Relaxed point defects in SrSn3O7 (P-1)

Each is one defect in a periodic cell, named by the atoms that it adds and removes. Nearby atoms may have rearranged, and its site needn't be the most stable one. Unless it was free, the lattice is the bulk crystal's, which may come from another functional.

Sr in place of one Sn atom (O42Sn17Sr7, charge -2), loosely relaxed in r2SCAN:
66
Lattice="-5.5319 -0.6283 7.8264 -3.6625 -4.435 -7.7924 2.5971 -10.0663 -0.0323" pbc="T T T"
Sn -1.226 -11.439 -6.155
O -2.209 -9.697 -6.108
O -0.308 -13.238 -6.026
O -2.765 -12.73 -5.452
Sn -2.654 -7.82 -5.474
Sn -4.153 -4.324 -4.874
O -2.533 -5.832 -4.714
O -0.41 -10.944 -4.222
O -5.337 -5.87 -4.203
O -2.708 -8.676 -3.611
O -5.55 -8.694 -3.071
O -3.37 -3.646 -3.082
Sn -3.981 -10.192 -2.981
Sn -1.832 -5.173 -2.875
O -2.768 -11.789 -2.491
Sn -0.603 -11.708 -2.349
O -0.623 -6.777 -2.281
Sn -5.421 -6.705 -2.332
O -5.456 -11.398 -2.016
O -3.282 -6.421 -1.982
O -1.065 -1.367 -2.011
Sn -4.245 -13.125 -1.759
O -1.004 -9.84 -1.701
Sn -2.063 -8.127 -1.659
O -5.851 -4.855 -1.732
O -5.893 -14.246 -1.193
O -3.682 -9.271 -1.2
O -1.564 -4.205 -1.069
Sr -6.085 -9.441 -0.28
Sr 0.89 -9.387 -0.35
O -5.337 -7.18 -0.33
O 1.658 -7.112 -0.296
Sr -4.027 -4.372 -0.271
O -3.17 -2.095 -0.31
O -3.48 -12.988 0.026
Sr -2.657 -10.789 0.339
O -8.205 -7.995 0.323
O -1.257 -8.015 0.264
Sr -7.429 -5.686 0.367
Sr -0.459 -5.736 0.362
O -2.857 -5.913 1.166
O -0.705 -0.917 1.155
O -5.063 -10.977 1.253
O -0.726 -10.309 1.618
Sn -4.525 -7.01 1.645
O -5.52 -5.353 1.643
Sn -2.306 -2.012 1.622
O -3.355 -8.687 1.946
O -1.055 -3.718 2.005
Sn -1.229 -8.464 2.294
O -3.666 -3.314 2.282
O -5.996 -8.358 2.356
Sr -6.168 -3.244 2.445
Sn -2.619 -4.928 2.916
Sn -4.787 -9.922 2.988
O -1.044 -6.422 3.025
O -3.107 -11.089 3.093
O -3.822 -6.458 3.626
O -1.263 -9.234 4.166
O -6.008 -4.47 4.405
O -4.135 -9.213 4.808
Sn -2.488 -10.787 4.907
Sn -3.933 -7.25 5.497
O -3.962 -2.401 5.488
Sn -5.426 -3.743 6.211
O -4.332 -5.449 6.262

Sr in place of one Sn atom (O42Sn17Sr7, charge -1, atomic moments summing to 0.8 μB), loosely relaxed in r2SCAN:
66
Lattice="-5.5319 -0.6283 7.8264 -3.6625 -4.435 -7.7924 2.5971 -10.0663 -0.0323" pbc="T T T"
Sn -1.237 -11.437 -6.173
O -2.201 -9.686 -6.116
O -0.322 -13.242 -6.043
Sn -2.658 -7.821 -5.481
O -2.767 -12.72 -5.441
Sn -4.17 -4.321 -4.883
O -2.53 -5.839 -4.737
O -0.412 -10.963 -4.231
O -5.348 -5.866 -4.21
O -2.713 -8.67 -3.609
O -3.356 -3.649 -3.103
Sn -3.974 -10.183 -2.957
O -5.551 -8.67 -3.043
Sn -1.834 -5.193 -2.9
O -2.774 -11.784 -2.454
Sn -0.607 -11.714 -2.352
O -0.625 -6.78 -2.291
Sn -5.417 -6.683 -2.337
O -1.052 -1.397 -2.053
O -5.454 -11.396 -2.006
O -3.292 -6.42 -1.988
Sn -4.241 -13.123 -1.743
O -1.015 -9.846 -1.708
Sn -2.056 -8.125 -1.654
O -5.845 -4.85 -1.724
O -5.9 -14.24 -1.198
O -3.7 -9.23 -1.179
O -1.554 -4.205 -1.117
Sr 0.872 -9.39 -0.358
Sr -6.086 -9.404 -0.267
O 1.642 -7.116 -0.298
Sr -3.992 -4.363 -0.307
O -3.162 -2.098 -0.316
O -5.322 -7.06 -0.23
O -3.464 -13.04 0.053
Sr -2.66 -10.799 0.318
O -8.212 -8 0.305
O -1.265 -8 0.271
Sr -7.512 -5.688 0.367
Sr -0.459 -5.725 0.35
O -5.063 -10.979 1.249
O -2.884 -5.893 1.177
O -0.718 -0.918 1.151
O -0.73 -10.313 1.606
Sn -2.323 -2.015 1.62
Sn -4.439 -7.077 1.691
O -5.568 -5.419 1.722
O -3.315 -8.729 1.969
O -1.06 -3.714 2.004
Sn -1.201 -8.471 2.299
O -3.69 -3.331 2.277
O -5.966 -8.355 2.354
Sr -6.215 -3.182 2.45
Sn -2.592 -4.906 2.927
Sn -4.796 -9.945 3.001
O -1.051 -6.409 3.045
O -3.098 -11.082 3.086
O -3.83 -6.44 3.62
O -1.251 -9.233 4.177
O -5.976 -4.531 4.329
O -4.133 -9.212 4.805
Sn -2.48 -10.784 4.901
Sn -3.932 -7.258 5.503
O -3.949 -2.398 5.499
Sn -5.412 -3.766 6.167
O -4.313 -5.451 6.253

Sn in place of one O atom (O41Sn19Sr6, charge +2), loosely relaxed in r2SCAN:
66
Lattice="-5.5319 -0.6283 7.8264 -3.6625 -4.435 -7.7924 2.5971 -10.0663 -0.0323" pbc="T T T"
O -2.751 -7.376 -7.468
O -4.366 -5.212 -6.431
O -2.21 -9.657 -6.133
Sn -2.725 -7.783 -5.442
O -2.766 -12.848 -5.318
Sn -2.334 -10.982 -4.699
O -2.575 -5.827 -4.689
Sn -4.425 -4.47 -4.503
O -5.439 -6.182 -4.243
O -0.427 -10.882 -4.125
O -2.735 -8.937 -3.64
O -3.093 -3.497 -3.321
O -5.674 -8.704 -3.044
Sn -1.739 -5.178 -2.941
O -2.733 -11.681 -2.711
Sn -4.241 -10.086 -2.716
O -0.603 -6.823 -2.363
Sn -5.429 -6.716 -2.307
O -5.36 -4.589 -2.341
Sn -0.404 -11.737 -2.244
O -3.257 -6.485 -2.07
Sn -4.121 -13.175 -2.039
O -5.429 -11.498 -1.972
O -0.989 -1.373 -1.879
Sn -2.021 -8.163 -1.658
O -1.007 -9.914 -1.602
O -5.699 -14.285 -1.222
O -1.547 -4.188 -1.186
O -3.707 -9.155 -1.065
Sr 0.898 -9.352 -0.272
O -5.396 -6.985 -0.312
Sr -4 -4.491 -0.296
O -3.199 -2.217 -0.277
Sr -6.191 -9.359 -0.17
O -3.648 -13.019 -0.138
Sr -0.412 -5.73 0.248
Sr -2.642 -10.848 0.313
O -1.194 -7.995 0.251
Sr -7.503 -5.774 0.499
Sn -5.688 -12.722 0.764
O -4.976 -10.868 1.131
O -2.822 -5.977 1.184
O -0.736 -10.351 1.602
Sn -2.318 -2.032 1.577
Sn -4.506 -7.044 1.682
O -5.517 -5.343 1.721
O -3.349 -8.751 1.933
O -1.118 -3.758 1.944
Sn -1.306 -8.514 2.21
O -3.779 -3.344 2.271
O -5.998 -8.369 2.358
Sn -5.91 -3.485 2.564
Sn -4.765 -9.991 2.921
Sn -2.61 -4.918 2.878
O -3.173 -11.374 3.124
O -0.844 -6.449 3.083
O -3.719 -6.502 3.605
O -1.353 -9.301 4.057
O -5.832 -4.42 4.348
O -4.109 -9.321 4.756
Sn -2.543 -10.81 4.9
Sn -3.956 -7.297 5.449
O -3.897 -2.308 5.577
O -4.328 -5.471 6.241
Sn -5.343 -3.742 6.225
O -3.767 -7.763 7.404

Sn in place of one O atom (O41Sn19Sr6, charge +4), loosely relaxed in r2SCAN:
66
Lattice="-5.5319 -0.6283 7.8264 -3.6625 -4.435 -7.7924 2.5971 -10.0663 -0.0323" pbc="T T T"
O -2.699 -7.432 -7.479
Sn -1.193 -11.44 -6.18
O -2.212 -9.705 -6.162
O -2.639 -12.826 -5.57
Sn -2.555 -7.864 -5.42
Sn -4.001 -4.321 -4.893
O -2.468 -5.821 -4.764
O -0.536 -10.868 -4.27
O -5.225 -5.783 -4.105
O -2.747 -8.675 -3.599
O -5.615 -8.699 -3.121
O -3.305 -3.645 -3.057
Sn -3.935 -10.246 -2.945
Sn -1.756 -5.161 -2.938
Sn -0.641 -11.688 -2.455
O -2.772 -11.873 -2.363
Sn -5.29 -6.68 -2.268
O -0.51 -6.747 -2.321
O -5.425 -11.458 -2.026
O -3.191 -6.391 -1.985
O -1.121 -1.352 -1.929
Sn -4.238 -13.204 -1.688
Sn -2.04 -8.127 -1.665
O -1.054 -9.91 -1.649
O -5.825 -4.863 -1.614
O -5.92 -14.291 -1.204
O -3.729 -9.214 -1.234
O -1.376 -4.284 -1.158
Sr -6.107 -9.486 -0.3
Sr 0.834 -9.343 -0.322
O -5.332 -7.2 -0.278
Sr -3.927 -4.41 -0.33
Sn -0.896 -2.568 -0.296
O -2.907 -2.193 -0.128
O -3.385 -13.027 0.235
Sr -2.68 -10.729 0.276
O -1.271 -8.075 0.278
Sr -0.422 -5.856 0.314
Sr -7.369 -5.751 0.3
O -2.862 -5.984 1.144
O -0.795 -0.996 1.145
O -5.06 -10.995 1.167
O -5.506 -5.277 1.635
O -0.851 -10.306 1.68
Sn -4.538 -7.028 1.653
O -1.154 -3.616 1.846
O -5.549 -13.813 1.899
Sn -2.539 -1.923 2.032
O -3.345 -8.705 2.056
Sn -1.232 -8.462 2.336
Sn -6.058 -3.429 2.255
O -5.964 -8.367 2.353
O -3.819 -3.405 2.568
Sn -2.439 -4.993 2.794
Sn -4.781 -10.012 2.908
O -0.959 -6.457 3.024
O -3.235 -11.539 3.06
O -3.862 -6.33 3.703
O -6.109 -4.27 4.115
O -1.317 -9.296 4.191
O -4.122 -9.416 4.742
Sn -2.516 -10.899 4.864
Sn -4.391 -4.377 5.2
O -3.824 -2.379 5.348
Sn -3.793 -7.518 5.397
O -3.863 -7.614 7.42

Sn in place of one O atom (O41Sn19Sr6, charge +6), loosely relaxed in r2SCAN:
66
Lattice="-5.5319 -0.6283 7.8264 -3.6625 -4.435 -7.7924 2.5971 -10.0663 -0.0323" pbc="T T T"
Sn -1.27 -11.418 -6.18
O -2.306 -9.708 -6.166
O -2.671 -12.857 -5.54
Sn -2.557 -7.853 -5.417
Sn -3.994 -4.338 -4.87
O -2.462 -5.814 -4.76
O -0.569 -10.867 -4.287
O -5.21 -5.835 -4.124
O -2.833 -8.64 -3.595
O -5.818 -8.633 -3.029
Sn -1.656 -5.184 -2.997
O -3.24 -3.693 -2.979
Sn -3.882 -10.308 -2.939
Sn -0.628 -11.709 -2.476
O -2.756 -11.934 -2.405
O -0.5 -6.806 -2.352
Sn -5.24 -6.693 -2.281
O -5.434 -11.484 -2.059
O -1.148 -1.314 -1.975
O -3.094 -6.321 -1.907
Sn -4.254 -13.231 -1.765
Sn -2.039 -8.146 -1.681
O -5.86 -4.901 -1.653
O -1.1 -9.963 -1.624
O -0.301 -4.192 -1.575
O -3.774 -9.197 -1.277
Sr -6.227 -9.504 -0.388
Sn -0.711 -2.526 -0.401
Sr 0.817 -9.351 -0.317
O -5.345 -7.219 -0.324
Sr -4.005 -4.436 -0.32
O -2.721 -2.427 -0.183
O -3.389 -13.011 0.145
Sr -2.755 -10.694 0.272
O -1.29 -8.076 0.273
Sr -0.508 -5.833 0.271
Sr -7.387 -5.708 0.265
O -8.138 -7.994 0.424
O -5.131 -10.973 1.126
O -0.773 -1.012 1.124
O -2.904 -5.981 1.203
Sn -4.595 -7.042 1.55
O -0.85 -10.384 1.597
O -5.503 -5.251 1.613
O -5.635 -13.797 1.832
O -1.153 -3.666 1.848
Sn -2.485 -1.973 1.971
O -3.368 -8.635 2.105
Sn -6.2 -3.357 2.114
Sn -1.217 -8.523 2.297
O -5.98 -8.345 2.361
O -3.82 -3.411 2.69
Sn -2.39 -5.014 2.83
Sn -4.828 -10.001 2.865
O -3.264 -11.516 2.998
O -0.988 -6.486 3.061
O -6.271 -4.164 3.932
O -1.315 -9.35 4.134
O -3.94 -6.025 4.072
O -4.17 -9.433 4.704
Sn -4.457 -4.1 4.705
Sn -2.572 -10.864 4.824
Sn -3.79 -7.601 5.42
O -3.956 -2.364 5.501
O -2.3 -9.807 6.54
O -3.925 -7.565 7.417

Sn in place of one O atom (O41Sn19Sr6, charge -2), loosely relaxed in r2SCAN:
66
Lattice="-5.5319 -0.6283 7.8264 -3.6625 -4.435 -7.7924 2.5971 -10.0663 -0.0323" pbc="T T T"
O -2.761 -7.37 -7.541
Sn -1.117 -11.322 -6.529
O -4.357 -5.254 -6.538
O -2.204 -9.657 -6.291
O -2.864 -12.707 -5.452
Sn -2.604 -7.884 -5.487
O -2.508 -5.988 -4.766
Sn -4.434 -4.313 -4.72
Sn 0.139 -12.658 -4.526
O -0.467 -10.582 -4.258
O -5.499 -5.966 -4.192
O -2.679 -8.781 -3.628
O -5.529 -8.694 -3.05
Sn -3.967 -10.233 -2.938
Sn -1.937 -5.297 -2.922
O -3.763 -4.348 -2.813
O -0.652 -6.817 -2.372
O -2.812 -11.824 -2.327
Sn -5.422 -6.682 -2.301
Sn -0.546 -11.662 -2.169
O -5.494 -11.405 -2.015
O -3.295 -6.599 -1.913
O -0.902 -1.249 -1.793
Sn -2.051 -8.18 -1.656
Sn -4.268 -13.108 -1.642
O -6.028 -4.9 -1.572
O -0.988 -9.858 -1.546
O -3.695 -9.28 -1.189
O -1.584 -4.226 -1.171
O -5.901 -14.182 -1.077
O 1.489 -7.036 -0.496
Sr -6.142 -9.324 -0.425
Sr -3.979 -4.426 -0.407
Sr 0.901 -9.314 -0.27
O -5.358 -7.112 -0.27
O -3.166 -2.165 -0.158
O -3.374 -12.986 0.196
O -1.288 -8.006 0.275
Sr -0.505 -5.732 0.298
Sr -2.628 -10.705 0.352
Sr -7.514 -5.76 0.424
O -4.956 -10.702 1.074
O -2.877 -5.848 1.16
Sn -4.504 -6.98 1.613
O -5.533 -5.266 1.617
Sn -2.271 -2.022 1.623
O -0.716 -10.339 1.676
O -3.266 -8.626 1.997
O -1.09 -3.724 1.988
Sn -5.679 -3.37 2.233
Sn -1.213 -8.468 2.329
O -5.931 -8.292 2.302
O -3.686 -3.328 2.39
Sn -4.694 -9.87 2.905
Sn -2.531 -4.95 2.94
O -3.054 -11.226 3.114
O -1.048 -6.417 3.06
O -3.88 -6.384 3.554
O -1.211 -9.256 4.234
O -6.184 -4.394 4.296
O -4.049 -9.213 4.749
Sn -2.439 -10.772 4.957
Sn -3.99 -7.233 5.382
O -3.934 -2.441 5.451
O -4.377 -5.393 6.08
Sn -5.465 -3.726 6.171

Sn in place of one O atom (O41Sn19Sr6, charge +3, atomic moments summing to 0.8 μB), loosely relaxed in r2SCAN:
66
Lattice="-5.5319 -0.6283 7.8264 -3.6625 -4.435 -7.7924 2.5971 -10.0663 -0.0323" pbc="T T T"
O -2.765 -7.388 -7.468
O -4.365 -5.198 -6.423
O -2.212 -9.653 -6.128
Sn -2.737 -7.785 -5.442
O -2.761 -12.829 -5.33
Sn -2.343 -10.967 -4.686
O -2.57 -5.843 -4.698
Sn -4.442 -4.462 -4.497
O -5.431 -6.187 -4.236
O -0.424 -10.893 -4.137
O -2.74 -8.935 -3.643
O -3.089 -3.503 -3.334
O -5.678 -8.707 -3.038
Sn -1.739 -5.188 -2.957
O -2.74 -11.684 -2.7
Sn -4.245 -10.088 -2.706
O -0.59 -6.827 -2.364
Sn -5.419 -6.718 -2.301
O -5.355 -4.589 -2.337
Sn -0.398 -11.738 -2.249
O -3.249 -6.483 -2.068
Sn -4.112 -13.183 -2.023
O -5.428 -11.51 -1.959
O -0.98 -1.376 -1.886
Sn -2.02 -8.16 -1.661
O -1.011 -9.913 -1.616
O -5.693 -14.28 -1.212
O -1.538 -4.193 -1.209
O -3.712 -9.141 -1.067
Sr 0.881 -9.36 -0.273
O -5.393 -6.975 -0.297
Sr -3.973 -4.493 -0.314
O -3.192 -2.211 -0.28
Sr -6.195 -9.351 -0.167
O -3.648 -13.023 -0.092
Sr -0.413 -5.731 0.247
Sr -2.636 -10.823 0.3
O -1.201 -7.997 0.255
Sr -7.52 -5.792 0.49
Sn -5.677 -12.718 0.746
O -4.978 -10.87 1.133
O -2.839 -5.975 1.194
O -0.741 -10.352 1.616
Sn -2.311 -2.024 1.578
Sn -4.522 -7.028 1.693
O -5.541 -5.3 1.699
O -3.359 -8.749 1.944
O -1.127 -3.76 1.938
Sn -1.312 -8.513 2.216
O -3.77 -3.344 2.273
O -6.002 -8.356 2.351
Sn -5.848 -3.469 2.552
Sn -4.779 -9.985 2.917
Sn -2.593 -4.926 2.888
O -3.187 -11.428 3.113
O -0.859 -6.446 3.097
O -3.74 -6.493 3.609
O -1.349 -9.312 4.063
O -5.848 -4.401 4.319
O -4.098 -9.334 4.75
Sn -2.537 -10.818 4.897
Sn -3.946 -7.306 5.451
O -3.894 -2.312 5.583
O -4.328 -5.479 6.231
Sn -5.341 -3.747 6.216
O -3.75 -7.775 7.423

Sn in place of one O atom (O41Sn19Sr6, charge +5, atomic moments summing to 0.8 μB), loosely relaxed in r2SCAN:
66
Lattice="-5.5319 -0.6283 7.8264 -3.6625 -4.435 -7.7924 2.5971 -10.0663 -0.0323" pbc="T T T"
Sn -1.211 -11.429 -6.187
O -2.233 -9.703 -6.168
O -2.647 -12.834 -5.566
Sn -2.542 -7.857 -5.427
Sn -4.005 -4.331 -4.882
O -2.463 -5.818 -4.759
O -0.544 -10.867 -4.285
O -5.216 -5.808 -4.091
O -2.778 -8.665 -3.602
O -5.678 -8.681 -3.078
O -3.3 -3.655 -3.041
Sn -3.896 -10.275 -2.919
Sn -1.736 -5.174 -2.946
Sn -0.638 -11.696 -2.475
O -2.761 -11.902 -2.363
O -0.489 -6.762 -2.332
Sn -5.252 -6.676 -2.247
O -5.423 -11.468 -2.035
O -3.163 -6.384 -1.956
O -1.143 -1.341 -1.933
Sn -4.241 -13.22 -1.696
Sn -2.03 -8.136 -1.67
O -1.068 -9.933 -1.644
O -5.815 -4.868 -1.603
O -5.939 -14.272 -1.204
O -3.736 -9.205 -1.237
O -1.246 -4.282 -1.211
Sr -6.159 -9.492 -0.346
Sr 0.825 -9.359 -0.308
O -5.334 -7.214 -0.276
Sr -3.912 -4.412 -0.332
Sn -0.856 -2.562 -0.322
O -2.868 -2.248 -0.074
O -3.375 -13.02 0.217
Sr -2.687 -10.719 0.282
O -1.282 -8.1 0.286
Sr -0.44 -5.879 0.307
Sr -7.379 -5.756 0.285
O -8.213 -8.061 0.356
O -5.078 -10.979 1.142
O -2.872 -5.994 1.167
O -0.79 -1.012 1.158
Sn -4.56 -7.024 1.624
O -5.496 -5.254 1.63
O -0.86 -10.344 1.696
O -5.582 -13.81 1.876
O -1.16 -3.632 1.858
Sn -2.53 -1.95 2.047
O -3.349 -8.657 2.111
Sn -6.135 -3.407 2.207
Sn -1.216 -8.494 2.339
O -5.965 -8.35 2.365
O -3.808 -3.442 2.749
Sn -2.361 -5.027 2.793
Sn -4.797 -10.008 2.882
O -3.247 -11.544 3.051
O -0.937 -6.48 3.051
O -3.868 -6.199 3.852
O -6.172 -4.233 4.073
O -1.319 -9.311 4.192
O -4.149 -9.444 4.73
Sn -4.323 -4.199 4.827
Sn -2.545 -10.877 4.864
Sn -3.778 -7.584 5.396
O -3.846 -2.329 5.438
O -3.877 -7.592 7.408

Sn in place of one Sr atom (O42Sn19Sr5, charge +2), loosely relaxed in r2SCAN:
66
Lattice="-5.5319 -0.6283 7.8264 -3.6625 -4.435 -7.7924 2.5971 -10.0663 -0.0323" pbc="T T T"
O -2.762 -7.421 -7.492
Sn -1.212 -11.422 -6.159
O -2.256 -9.709 -6.074
O -2.727 -12.813 -5.548
Sn -2.667 -7.858 -5.44
Sn -4.095 -4.301 -4.857
O -2.546 -5.834 -4.745
O -0.544 -10.838 -4.205
O -5.414 -5.768 -4.161
O -2.728 -8.712 -3.52
O -3.364 -3.661 -3.067
O -5.493 -8.703 -2.976
Sn -1.762 -5.18 -2.963
Sn -3.972 -10.238 -2.948
Sn -0.437 -11.763 -2.441
O -2.75 -11.82 -2.259
O -0.609 -6.806 -2.334
Sn -5.419 -6.651 -2.296
O -5.436 -11.451 -2.026
O -3.269 -6.421 -1.996
O -1.026 -1.35 -1.948
Sn -4.271 -13.156 -1.727
O -1.068 -9.955 -1.572
Sn -2.067 -8.106 -1.625
O -5.84 -4.795 -1.581
O -5.877 -14.26 -1.2
O -1.521 -4.173 -1.216
O -3.547 -9.505 -0.98
Sr 0.926 -9.33 -0.398
Sr -6.119 -9.437 -0.298
O -5.309 -7.156 -0.282
Sr -3.895 -4.418 -0.331
O -3.196 -2.095 -0.311
Sn -2.323 -10.931 -0.108
O -3.302 -12.698 0.257
O -1.227 -7.982 0.255
Sr -0.457 -5.678 0.337
Sr -7.513 -5.784 0.36
O -5.094 -10.955 1.208
O -2.89 -5.891 1.23
O -0.816 -0.832 1.197
O -1.159 -10.432 1.487
O -5.588 -5.176 1.583
Sn -4.569 -6.957 1.676
Sn -2.372 -1.982 1.728
O -5.538 -13.764 1.959
O -3.373 -8.667 1.997
O -1.148 -3.672 2.063
Sn -1.303 -8.454 2.261
O -6.017 -8.312 2.347
Sn -5.994 -3.364 2.356
O -3.794 -3.301 2.383
Sn -4.785 -9.942 2.905
Sn -2.606 -4.928 2.992
O -3.281 -11.494 3.114
O -1.05 -6.457 3.063
O -3.918 -6.4 3.624
O -1.241 -9.324 4.11
O -6.094 -4.242 4.205
O -4.097 -9.303 4.745
Sn -2.498 -10.817 4.844
Sn -3.935 -7.279 5.47
O -3.921 -2.369 5.499
O -4.357 -5.433 6.141
Sn -5.377 -3.719 6.162
O -3.851 -7.696 7.51
